Relaxed structures from a DFT study of Nb(CH2)(CH3)2Cl2 adsorbed on Si-terminated NbSi2(10-12)

They can include metastable forms and reference structures, such as a clean host or a free molecule. Learned potentials proposed many of the starting structures, and made any amorphous part.

A slab (C3Cl2H8Nb28Si60), relaxed in rev-vdW-DF2 with the first 45 atoms held:
101
Lattice="14.3393 0 0 -4.658 10.7008 0 0 0 25" pbc="T T F"
Si 10.837 1.617 6
Si 6.56 2.243 6.037
Si -0.275 5.184 6
Si 9.787 5.81 6.037
Si 2.952 8.751 6
Si -1.325 9.377 6.037
Si 13.782 0.504 6.487
Si 2.67 4.071 6.487
Si 5.897 7.638 6.487
Nb 8.364 0.541 6.881
Si 4.105 1.081 6.863
Nb 11.592 4.108 6.881
Si 7.332 4.648 6.863
Nb 0.479 7.674 6.881
Si 10.559 8.215 6.863
Nb 0.284 2.986 7.313
Nb 3.511 6.553 7.313
Nb 6.738 10.12 7.313
Nb 1.702 0.082 7.744
Nb 4.929 3.648 7.744
Nb 8.156 7.215 7.744
Si 9.119 3.031 7.763
Si -1.993 6.598 7.763
Si 1.234 10.165 7.763
Si 12.238 1.901 8.138
Si 1.126 5.468 8.138
Si 4.353 9.035 8.138
Si 6.803 2.023 8.588
Si 2.526 2.649 8.626
Si 10.03 5.59 8.588
Si 5.753 6.216 8.626
Si -1.082 9.157 8.588
Si 8.981 9.783 8.626
Si 9.748 0.911 9.076
Si -1.364 4.478 9.076
Si 1.863 8.045 9.076
Nb 4.331 0.947 9.47
Si 0.071 1.487 9.451
Nb 7.558 4.514 9.47
Si 3.298 5.054 9.451
Nb 10.785 8.081 9.47
Si 6.525 8.621 9.451
Nb 10.589 3.393 9.901
Nb -0.523 6.96 9.901
Nb 2.704 10.526 9.901
Nb 12.008 0.49 10.307
Si 5.101 3.424 10.324
Nb 0.894 4.059 10.291
Nb 4.116 7.631 10.306
Si -2.788 10.56 10.334
Si 8.345 6.995 10.363
Si 8.231 2.303 10.717
Si 11.456 5.868 10.702
Si 0.346 9.424 10.709
Si 2.671 2.422 11.239
Si 12.823 3.072 11.173
Si 5.955 6.002 11.242
Si 1.72 6.63 11.157
Si 9.142 9.49 11.229
Si 4.946 10.199 11.181
Si 5.757 1.295 11.691
Si 8.937 4.917 11.719
Si -2.135 8.478 11.68
Nb 0.273 1.411 11.992
Nb 3.535 4.973 12.014
Nb 6.748 8.509 12.041
Si 10.448 1.872 12.206
Si -0.631 5.457 12.172
Si 2.551 9.044 12.198
Nb 3.374 0.232 12.421
Nb 6.614 3.781 12.394
Nb 9.873 7.318 12.565
Nb 11.186 4.4 12.797
Nb 7.981 0.881 12.88
Si 1.131 3.785 12.943
Si 4.343 7.394 12.942
Nb 0.089 8.051 12.906
Si 12.253 0.197 12.951
Si 4.292 2.732 13.028
Si -3.745 9.948 13.112
Si 7.391 6.223 13.215
Si 1.764 6.166 13.545
Si 12.732 2.524 13.574
Si 8.937 3.29 13.595
Si 4.961 9.745 13.584
Si -2.113 6.554 13.719
Si 1.098 10.377 13.734
Nb -2.203 8.892 14.795
Cl 2.794 0.711 14.887
C 0.246 9.118 14.931
Cl 9.733 7.914 15.133
C -1.829 6.418 15.637
H 0.873 8.508 15.598
H -0.328 9.802 15.596
H -0.932 5.776 15.654
H 11.653 5.927 16.118
H -1.554 7.288 16.274
C -2.434 9.304 16.982
H -3.228 10.066 17.037
H -2.783 8.42 17.535
H -1.541 9.706 17.485

A slab (C3Cl2H8Nb28Si60), relaxed in rev-vdW-DF2 with the first 45 atoms held:
101
Lattice="14.3393 0 0 -4.658 10.7008 0 0 0 25" pbc="T T F"
Si 10.837 1.617 6
Si 6.56 2.243 6.037
Si -0.275 5.184 6
Si 9.787 5.81 6.037
Si 2.952 8.751 6
Si -1.325 9.377 6.037
Si 13.782 0.504 6.487
Si 2.67 4.071 6.487
Si 5.897 7.638 6.487
Nb 8.364 0.541 6.881
Si 4.105 1.081 6.863
Nb 11.592 4.108 6.881
Si 7.332 4.648 6.863
Nb 0.479 7.674 6.881
Si 10.559 8.215 6.863
Nb 0.284 2.986 7.313
Nb 3.511 6.553 7.313
Nb 6.738 10.12 7.313
Nb 1.702 0.082 7.744
Nb 4.929 3.648 7.744
Nb 8.156 7.215 7.744
Si 9.119 3.031 7.763
Si -1.993 6.598 7.763
Si 1.234 10.165 7.763
Si 12.238 1.901 8.138
Si 1.126 5.468 8.138
Si 4.353 9.035 8.138
Si 6.803 2.023 8.588
Si 2.526 2.649 8.626
Si 10.03 5.59 8.588
Si 5.753 6.216 8.626
Si -1.082 9.157 8.588
Si 8.981 9.783 8.626
Si 9.748 0.911 9.076
Si -1.364 4.478 9.076
Si 1.863 8.045 9.076
Nb 4.331 0.947 9.47
Si 0.071 1.487 9.451
Nb 7.558 4.514 9.47
Si 3.298 5.054 9.451
Nb 10.785 8.081 9.47
Si 6.525 8.621 9.451
Nb 10.589 3.393 9.901
Nb -0.523 6.96 9.901
Nb 2.704 10.526 9.901
Nb 12.005 0.493 10.304
Si 5.089 3.432 10.322
Nb 0.898 4.065 10.31
Si 8.316 6.989 10.336
Nb 4.113 7.63 10.311
Si -2.784 10.565 10.347
Si 8.225 2.305 10.702
Si 11.459 5.868 10.697
Si 0.333 9.436 10.744
Si 12.835 3.071 11.186
Si 5.958 6.005 11.246
Si 1.714 6.645 11.17
Si 9.159 9.507 11.158
Si 4.949 10.204 11.174
Si 2.677 2.394 11.251
Si 5.75 1.31 11.659
Si 8.931 4.919 11.704
Si -2.135 8.487 11.732
Nb 0.27 1.394 12.005
Nb 3.536 4.963 12.008
Nb 6.751 8.513 12.033
Si 10.454 1.876 12.195
Si -0.642 5.464 12.19
Si 2.592 9.015 12.223
Nb 6.606 3.784 12.392
Nb 3.344 0.192 12.536
Nb 9.83 7.356 12.467
Nb 11.174 4.408 12.789
Si 12.275 0.192 12.949
Nb 7.984 0.889 12.866
Si 4.379 7.371 12.949
Si 4.281 2.732 13.05
Si 1.123 3.734 12.975
Nb 0.119 8.044 12.973
Si 7.413 6.22 13.221
Si -3.962 9.877 13.203
Si 1.721 6.062 13.536
Si 12.688 2.513 13.588
Si 8.931 3.292 13.589
Si 4.936 9.737 13.574
Si 1.118 10.485 13.562
Si -2.179 6.587 13.698
H 9.595 7.613 14.529
C 10.015 8.678 14.663
Nb -2.16 8.923 14.857
Cl 3.025 0.614 15.047
H 9.281 9.123 15.358
Cl 0.226 8.468 15.545
C -2.236 6.454 15.634
H -1.358 5.838 15.884
H 11.167 5.93 15.876
H -2.182 7.313 16.345
C -2.538 9.361 17.042
H -3.269 10.186 17.036
H -2.989 8.53 17.607
H -1.636 9.701 17.569

A slab (C3Cl2H8Nb28Si60), relaxed in rev-vdW-DF2 with the first 45 atoms held:
101
Lattice="14.3393 0 0 -4.658 10.7008 0 0 0 25" pbc="T T F"
Si 10.837 1.617 6
Si 6.56 2.243 6.037
Si -0.275 5.184 6
Si 9.787 5.81 6.037
Si 2.952 8.751 6
Si -1.325 9.377 6.037
Si 13.782 0.504 6.487
Si 2.67 4.071 6.487
Si 5.897 7.638 6.487
Nb 8.364 0.541 6.881
Si 4.105 1.081 6.863
Nb 11.592 4.108 6.881
Si 7.332 4.648 6.863
Nb 0.479 7.674 6.881
Si 10.559 8.215 6.863
Nb 0.284 2.986 7.313
Nb 3.511 6.553 7.313
Nb 6.738 10.12 7.313
Nb 1.702 0.082 7.744
Nb 4.929 3.648 7.744
Nb 8.156 7.215 7.744
Si 9.119 3.031 7.763
Si -1.993 6.598 7.763
Si 1.234 10.165 7.763
Si 12.238 1.901 8.138
Si 1.126 5.468 8.138
Si 4.353 9.035 8.138
Si 6.803 2.023 8.588
Si 2.526 2.649 8.626
Si 10.03 5.59 8.588
Si 5.753 6.216 8.626
Si -1.082 9.157 8.588
Si 8.981 9.783 8.626
Si 9.748 0.911 9.076
Si -1.364 4.478 9.076
Si 1.863 8.045 9.076
Nb 4.331 0.947 9.47
Si 0.071 1.487 9.451
Nb 7.558 4.514 9.47
Si 3.298 5.054 9.451
Nb 10.785 8.081 9.47
Si 6.525 8.621 9.451
Nb 10.589 3.393 9.901
Nb -0.523 6.96 9.901
Nb 2.704 10.526 9.901
Nb 12.012 0.499 10.309
Si 5.08 3.425 10.314
Nb 0.887 4.061 10.309
Nb 4.12 7.626 10.294
Si -2.797 10.57 10.322
Si 8.336 7.005 10.357
Si 8.232 2.286 10.694
Si 11.447 5.872 10.739
Si 0.339 9.435 10.697
Si 12.825 3.076 11.169
Si 1.723 6.629 11.168
Si 9.145 9.534 11.247
Si 4.944 10.206 11.173
Si 2.73 2.444 11.269
Si 5.933 5.989 11.266
Si 5.719 1.322 11.691
Si 8.993 4.878 11.73
Si -2.134 8.453 11.655
Nb 0.306 1.4 12.01
Nb 3.54 4.95 12.035
Nb 6.742 8.539 11.998
Si 10.455 1.909 12.211
Si -0.638 5.447 12.214
Si 2.559 9.028 12.19
Nb 3.385 0.212 12.392
Nb 6.602 3.745 12.36
Nb 9.793 7.336 12.563
Nb 7.961 0.849 12.826
Si 1.153 3.811 12.949
Si 4.324 7.38 12.91
Nb 0.101 8.028 12.864
Si 12.233 0.169 12.968
Nb 11.219 4.492 12.951
Si -3.595 9.874 13.056
Si 4.261 2.658 13.197
Si 7.33 6.343 13.268
Si 12.788 2.472 13.536
Si 1.728 6.182 13.574
Si -2.101 6.932 13.552
Si 4.908 9.703 13.576
Si 1.045 10.439 13.605
Si 8.854 3.109 13.681
Nb 9.136 5.404 14.996
H 5.698 5.773 14.994
C 6.71 6.19 15.121
Cl 9.515 7.9 15.106
C 8.501 3.39 15.53
Cl 11.454 4.889 15.497
H 6.661 7.178 15.599
H 7.478 3.062 15.757
H 7.161 5.48 15.865
H 9.22 2.963 16.246
C 9.219 5.772 17.225
H 8.286 6.26 17.549
H 10.055 6.439 17.474
H 9.338 4.829 17.774

A slab (C3Cl2H8Nb28Si60), relaxed in rev-vdW-DF2 with the first 45 atoms held:
101
Lattice="14.3393 0 0 -4.658 10.7008 0 0 0 25" pbc="T T F"
Si 10.837 1.617 6
Si 6.56 2.243 6.037
Si -0.275 5.184 6
Si 9.787 5.81 6.037
Si 2.952 8.751 6
Si -1.325 9.377 6.037
Si 13.782 0.504 6.487
Si 2.67 4.071 6.487
Si 5.897 7.638 6.487
Nb 8.364 0.541 6.881
Si 4.105 1.081 6.863
Nb 11.592 4.108 6.881
Si 7.332 4.648 6.863
Nb 0.479 7.674 6.881
Si 10.559 8.215 6.863
Nb 0.284 2.986 7.313
Nb 3.511 6.553 7.313
Nb 6.738 10.12 7.313
Nb 1.702 0.082 7.744
Nb 4.929 3.648 7.744
Nb 8.156 7.215 7.744
Si 9.119 3.031 7.763
Si -1.993 6.598 7.763
Si 1.234 10.165 7.763
Si 12.238 1.901 8.138
Si 1.126 5.468 8.138
Si 4.353 9.035 8.138
Si 6.803 2.023 8.588
Si 2.526 2.649 8.626
Si 10.03 5.59 8.588
Si 5.753 6.216 8.626
Si -1.082 9.157 8.588
Si 8.981 9.783 8.626
Si 9.748 0.911 9.076
Si -1.364 4.478 9.076
Si 1.863 8.045 9.076
Nb 4.331 0.947 9.47
Si 0.071 1.487 9.451
Nb 7.558 4.514 9.47
Si 3.298 5.054 9.451
Nb 10.785 8.081 9.47
Si 6.525 8.621 9.451
Nb 10.589 3.393 9.901
Nb -0.523 6.96 9.901
Nb 2.704 10.526 9.901
Nb 12.006 0.493 10.308
Si 5.088 3.426 10.32
Nb 0.899 4.05 10.306
Si 8.328 6.987 10.341
Nb 4.11 7.63 10.306
Si -2.777 10.585 10.342
Si 8.22 2.306 10.701
Si 11.452 5.841 10.713
Si 0.34 9.438 10.75
Si 2.718 2.411 11.249
Si 12.818 3.076 11.177
Si 5.944 5.983 11.205
Si 1.721 6.646 11.167
Si 9.146 9.522 11.205
Si 4.948 10.203 11.175
Si 5.733 1.315 11.676
Si 8.952 4.916 11.74
Si -2.146 8.513 11.674
Nb 0.295 1.425 11.983
Nb 3.539 4.958 12.015
Nb 6.74 8.503 12.029
Si -0.594 5.416 12.121
Si 10.441 1.876 12.18
Si 2.586 9.016 12.217
Nb 6.609 3.77 12.398
Nb 3.357 0.214 12.527
Nb 9.794 7.369 12.508
Si 12.268 0.15 12.949
Nb 7.978 0.881 12.858
Nb 11.208 4.373 12.916
Si 4.391 7.358 12.943
Si 1.172 3.744 12.971
Nb 0.07 8.036 12.978
Si 4.279 2.722 13.115
Si 7.322 6.21 13.191
Si -3.831 9.984 13.15
Si 1.732 6.093 13.527
Si -2.133 6.604 13.459
Si 12.744 2.447 13.559
Si 8.929 3.273 13.611
Si 4.914 9.72 13.576
Si 1.105 10.477 13.575
Nb -2.463 8.687 14.816
C 11.817 5.645 14.97
Cl 9.482 7.782 15.039
H 0.7 7.953 15.036
Cl 2.871 0.386 15.088
C -0.282 8.363 15.423
H -1.683 5.215 15.53
H 10.906 5.765 15.554
H 0.006 9.262 15.987
H -0.575 7.562 16.127
C -2.757 8.84 16.998
H -3.662 9.439 17.185
H -2.924 7.825 17.396
H -1.907 9.303 17.517

A slab (C3Cl2H8Nb28Si60), relaxed in rev-vdW-DF2 with the first 45 atoms held:
101
Lattice="14.3393 0 0 -4.658 10.7008 0 0 0 25" pbc="T T F"
Si 10.837 1.617 6
Si 6.56 2.243 6.037
Si -0.275 5.184 6
Si 9.787 5.81 6.037
Si 2.952 8.751 6
Si -1.325 9.377 6.037
Si 13.782 0.504 6.487
Si 2.67 4.071 6.487
Si 5.897 7.638 6.487
Nb 8.364 0.541 6.881
Si 4.105 1.081 6.863
Nb 11.592 4.108 6.881
Si 7.332 4.648 6.863
Nb 0.479 7.674 6.881
Si 10.559 8.215 6.863
Nb 0.284 2.986 7.313
Nb 3.511 6.553 7.313
Nb 6.738 10.12 7.313
Nb 1.702 0.082 7.744
Nb 4.929 3.648 7.744
Nb 8.156 7.215 7.744
Si 9.119 3.031 7.763
Si -1.993 6.598 7.763
Si 1.234 10.165 7.763
Si 12.238 1.901 8.138
Si 1.126 5.468 8.138
Si 4.353 9.035 8.138
Si 6.803 2.023 8.588
Si 2.526 2.649 8.626
Si 10.03 5.59 8.588
Si 5.753 6.216 8.626
Si -1.082 9.157 8.588
Si 8.981 9.783 8.626
Si 9.748 0.911 9.076
Si -1.364 4.478 9.076
Si 1.863 8.045 9.076
Nb 4.331 0.947 9.47
Si 0.071 1.487 9.451
Nb 7.558 4.514 9.47
Si 3.298 5.054 9.451
Nb 10.785 8.081 9.47
Si 6.525 8.621 9.451
Nb 10.589 3.393 9.901
Nb -0.523 6.96 9.901
Nb 2.704 10.526 9.901
Nb 12.008 0.5 10.321
Si 5.077 3.425 10.311
Nb 0.885 4.064 10.317
Si 8.327 7.011 10.309
Nb 4.122 7.651 10.332
Si -2.793 10.562 10.309
Si 8.211 2.281 10.717
Si 0.339 9.434 10.71
Si 11.454 5.868 10.754
Si 12.842 3.066 11.174
Si 1.722 6.632 11.172
Si 9.184 9.574 11.24
Si 4.966 10.206 11.152
Si 2.73 2.441 11.253
Si 5.938 6.028 11.26
Si 5.73 1.339 11.713
Si 8.993 4.947 11.653
Si -2.169 8.474 11.688
Nb 0.319 1.377 12.008
Nb 6.787 8.54 12.042
Si 10.42 1.861 12.08
Nb 3.535 4.953 12.05
Si -0.662 5.468 12.245
Si 2.573 9.019 12.206
Nb 3.375 0.215 12.39
Nb 6.566 3.81 12.383
Nb 9.81 7.364 12.402
Nb 8.035 0.872 12.905
Si 1.127 3.844 12.943
Nb 0.076 8.022 12.875
Si 12.237 0.343 12.972
Nb 11.222 4.38 12.959
Si 4.373 7.394 12.968
Si 4.201 2.653 13.203
Si 7.446 6.212 13.185
Si -3.695 9.792 13.186
Si 8.797 3.303 13.568
Si 1.766 6.251 13.582
Si -2.211 6.907 13.579
Si 5.068 9.741 13.629
Si 1.02 10.404 13.57
Si 13.129 2.631 13.727
H 7.852 1.093 14.903
Nb 10.658 1.953 14.93
C 8.52 2.043 15.011
Cl 11.145 4.375 15.504
H -0.022 1.496 15.556
C -0.872 2.196 15.572
Cl 5.81 10.124 15.729
H 8.037 2.538 15.867
H 12.67 1.671 16.145
H -0.626 3.097 16.152
C 10.414 2.08 17.185
H 9.769 2.941 17.415
H 9.947 1.176 17.596
H 11.372 2.248 17.703
